Relaxed structures: R-3m PdCoO2(01-12) on Pm-3m Mg3NF3(100)

2 cells of PdCoO2(01-12) on 2 of Mg3NF3(100), with [01-1-1] along [011]; the film is strained by +5.0% and −3.6% in the plane and −0.1% along its normal. The learned potential PET-MAD placed the film on the substrate, for up to three pairs of terminations. DFT then relaxed up to 6 Å on each side of the interface, with the rest of the substrate held and the rest of the film rigid, and the same atoms of each slab alone.

The interface (10 Co, 30 F, 30 Mg, 10 N, 20 O and 10 Pd atoms), relaxed in r2SCAN+rVV10:
110
Lattice="4.1812 4.1812 0 -4.1812 4.1812 0 0 0 44.8" pbc="T T F"
F -0.005 2.088 6.794
F -2.097 4.179 6.793
F 2.084 4.179 6.793
F -0.005 6.27 6.794
Mg 2.087 2.087 6.863
Mg 2.087 6.268 6.863
Mg -0.003 2.087 8.89
N 2.087 2.088 8.916
Mg -2.096 4.179 8.889
F -0.003 4.179 8.928
Mg 2.085 4.179 8.889
F 4.178 4.179 8.928
Mg -0.004 6.269 8.89
N 2.087 6.269 8.916
F -0.002 2.089 11.008
Mg 2.089 2.089 11.007
F -2.094 4.18 11.008
F 2.087 4.18 11.008
F -0.002 6.271 11.008
Mg 2.089 6.271 11.007
F 0 0 13.103
N -2.091 2.091 13.103
Mg 0 2.091 13.103
N 2.091 2.091 13.103
Mg -2.091 4.181 13.103
F 0 4.181 13.103
Mg 2.091 4.181 13.103
Mg 0 6.272 13.103
Mg -2.091 2.091 15.194
F 0 2.091 15.194
Mg 2.091 2.091 15.194
F -2.091 4.181 15.194
F 2.091 4.181 15.194
F 0 6.272 15.194
F 0 0 17.284
N -2.091 2.091 17.284
Mg 0 2.091 17.284
N 2.091 2.091 17.284
Mg -2.091 4.181 17.284
F 0 4.181 17.284
Mg 2.091 4.181 17.284
Mg 0 6.272 17.284
Mg -2.091 2.091 19.375
F 0 2.091 19.375
Mg 2.091 2.091 19.375
F -2.091 4.181 19.375
F 2.091 4.181 19.375
F 0 6.272 19.375
Mg 0.006 2.092 21.473
N 2.092 2.091 21.469
Mg -2.089 4.186 21.473
F -0.001 4.18 21.456
Mg 2.087 4.175 21.477
F 4.18 4.18 21.487
Mg -0.006 6.268 21.477
N 2.09 6.27 21.472
Mg -2.084 2.096 23.546
F 0.032 2.116 23.56
F 2.046 4.148 23.582
F -2.064 4.212 23.56
F -0.032 6.226 23.582
Mg -2.095 6.266 23.588
F -0.025 8.336 25.475
N -2.075 2.104 25.575
Mg -0.025 2.048 25.684
Mg -2.131 4.155 25.684
Mg 2.111 4.197 25.698
Mg 0.018 6.29 25.698
N -2.131 6.23 25.775
F -0.052 4.127 25.993
O 2.02 4.112 27.652
O -0.066 6.198 27.652
Co -1.879 6.481 28.013
Co 0.235 4.413 28.142
Pd -0.859 1.239 28.254
Pd -2.939 3.319 28.254
O 0.497 2.592 28.628
O -1.586 4.675 28.628
O 0.558 4.736 29.925
O -1.535 6.824 29.88
Co 0.858 2.933 30.448
Co -1.244 5.035 30.448
Pd 1.891 6.068 30.516
Pd -0.2 8.159 30.477
O -0.951 3.227 31.016
O -3.042 5.317 31.006
O 1.221 3.304 32.263
O -0.873 5.398 32.262
Co -0.582 3.596 32.813
Pd 2.555 4.638 32.815
Co -2.673 5.687 32.813
Pd 0.464 6.729 32.815
O -0.291 1.795 33.354
O -2.382 3.886 33.354
O -0.212 3.966 34.617
O -2.302 6.056 34.617
Pd 1.127 5.303 35.142
Pd -0.963 7.394 35.142
Co 0.08 2.169 35.17
Co -2.01 4.26 35.17
O -1.718 2.461 35.697
O -3.808 4.551 35.697
O 0.434 2.522 37
O -1.657 4.613 37
Pd 1.806 3.894 37.428
Pd -0.285 5.985 37.428
Co -1.42 2.759 37.486
Co -3.511 4.85 37.486
O 3.109 5.198 38.045
O 1.018 7.289 38.045

The strained slab of R-3m PdCoO2(01-12) alone (10 Co, 20 O and 10 Pd atoms), relaxed in r2SCAN+rVV10:
40
Lattice="4.1812 4.1812 0 -4.1812 4.1812 0 0 0 24" pbc="T T F"
O 2.011 4.096 6.764
O -0.08 6.187 6.765
Co 0.264 4.441 7.322
Co -1.826 6.532 7.322
Pd -0.864 1.222 7.377
Pd -2.954 3.313 7.377
O 0.504 2.589 7.828
O -1.587 4.68 7.828
O 0.567 4.743 9.114
O -1.524 6.834 9.114
Co 0.856 2.942 9.642
Co -1.235 5.032 9.642
Pd 1.9 6.076 9.666
Pd -0.19 8.166 9.666
O -0.945 3.23 10.197
O -3.036 5.321 10.197
O 1.227 3.312 11.457
O -0.863 5.403 11.457
Co -0.573 3.603 12.002
Pd 2.564 4.645 12.003
Co -2.664 5.694 12.002
Pd 0.473 6.735 12.003
O -0.282 1.802 12.542
O -2.373 3.892 12.542
O -0.203 3.972 13.805
O -2.293 6.063 13.805
Pd 1.136 5.31 14.33
Pd -0.954 7.401 14.33
Co 0.089 2.176 14.359
Co -2.001 4.266 14.359
O -1.709 2.467 14.885
O -3.799 4.558 14.885
O 0.443 2.529 16.188
O -1.648 4.62 16.188
Pd 1.815 3.901 16.617
Pd -0.276 5.992 16.617
Co -1.411 2.766 16.674
Co -3.502 4.856 16.674
O 3.118 5.205 17.234
O 1.027 7.295 17.234

The interface (10 Co, 30 F, 30 Mg, 10 N, 20 O and 10 Pd atoms), relaxed in r2SCAN+rVV10:
110
Lattice="4.1812 4.1812 0 -4.1812 4.1812 0 0 0 44.8" pbc="T T F"
F -0.005 4.178 6.712
F 4.177 4.178 6.712
Mg -0.005 2.087 6.922
Mg -2.096 4.178 6.922
Mg 2.086 4.178 6.922
Mg -0.005 6.269 6.922
N 2.085 2.088 6.96
N 2.085 6.269 6.96
F -0.003 2.087 9.059
Mg 2.087 2.088 9.052
F -2.095 4.179 9.06
F 2.086 4.179 9.06
F -0.003 6.269 9.059
Mg 2.087 6.269 9.052
F 0 0 11.166
Mg -0.001 2.089 11.154
N 2.09 2.089 11.161
Mg -2.091 4.18 11.153
F 0 4.181 11.166
Mg 2.09 4.18 11.153
Mg -0.001 6.27 11.154
N 2.09 6.271 11.161
Mg -2.091 2.091 13.256
F 0 2.091 13.256
Mg 2.091 2.091 13.256
F -2.091 4.181 13.256
F 2.091 4.181 13.256
F 0 6.272 13.256
F 0 0 15.347
N -2.091 2.091 15.347
Mg 0 2.091 15.347
N 2.091 2.091 15.347
Mg -2.091 4.181 15.347
F 0 4.181 15.347
Mg 2.091 4.181 15.347
Mg 0 6.272 15.347
Mg -2.091 2.091 17.437
F 0 2.091 17.437
Mg 2.091 2.091 17.437
F -2.091 4.181 17.437
F 2.091 4.181 17.437
F 0 6.272 17.437
F 0 0 19.528
N -2.091 2.091 19.528
Mg 0 2.091 19.528
N 2.091 2.091 19.528
Mg -2.091 4.181 19.528
F 0 4.181 19.528
Mg 2.091 4.181 19.528
Mg 0 6.272 19.528
F -0.003 2.087 21.635
Mg 2.1 2.099 21.626
F -2.093 4.178 21.635
F 2.091 4.183 21.619
F 0.002 6.273 21.619
Mg 2.082 6.262 21.627
Mg 0.005 2.089 23.721
Mg -2.089 4.186 23.72
F 0.001 4.181 23.687
Mg 2.086 4.176 23.736
N 2.067 6.248 23.734
N -2.07 6.291 23.724
Mg -0.004 6.267 23.737
F -0.002 8.359 23.721
F 0.014 2.123 25.707
F -2.057 4.195 25.707
Mg -2.01 2.172 25.796
Mg -2.138 6.223 25.822
F 2.038 4.09 26.128
F -0.087 6.217 26.124
O -2.087 2.09 27.727
O -0.005 8.352 27.707
Co 2.4 4.46 28.174
Co 0.282 6.577 28.174
Pd -0.776 3.402 28.352
Pd -2.909 5.45 28.352
O 0.571 4.748 28.728
O -1.532 6.826 28.714
O 2.718 4.799 29.981
O 0.623 6.895 29.981
Co 0.921 5.098 30.531
Co -1.174 7.184 30.532
Pd -0.136 1.957 30.582
Pd -2.22 4.04 30.582
O 1.206 3.295 31.099
O -0.882 5.383 31.099
O -0.802 7.556 32.348
O 1.289 5.466 32.351
Pd -1.557 2.616 32.901
Co 1.578 3.665 32.9
Pd -3.648 4.707 32.901
Co -0.513 5.756 32.9
O -0.222 3.954 33.44
O -2.313 6.045 33.44
O 1.948 4.034 34.703
O -0.142 6.125 34.703
Pd -0.894 1.191 35.228
Pd -2.985 3.281 35.228
Co 0.15 4.329 35.257
Co -1.941 6.419 35.257
O 0.443 2.53 35.783
O -1.648 4.62 35.783
O 0.503 4.681 37.086
O -1.587 6.772 37.086
Pd 1.875 6.054 37.515
Pd -0.216 8.144 37.515
Co 0.74 2.828 37.573
Co -1.351 4.918 37.573
O -1.003 3.176 38.132
O -3.093 5.267 38.132
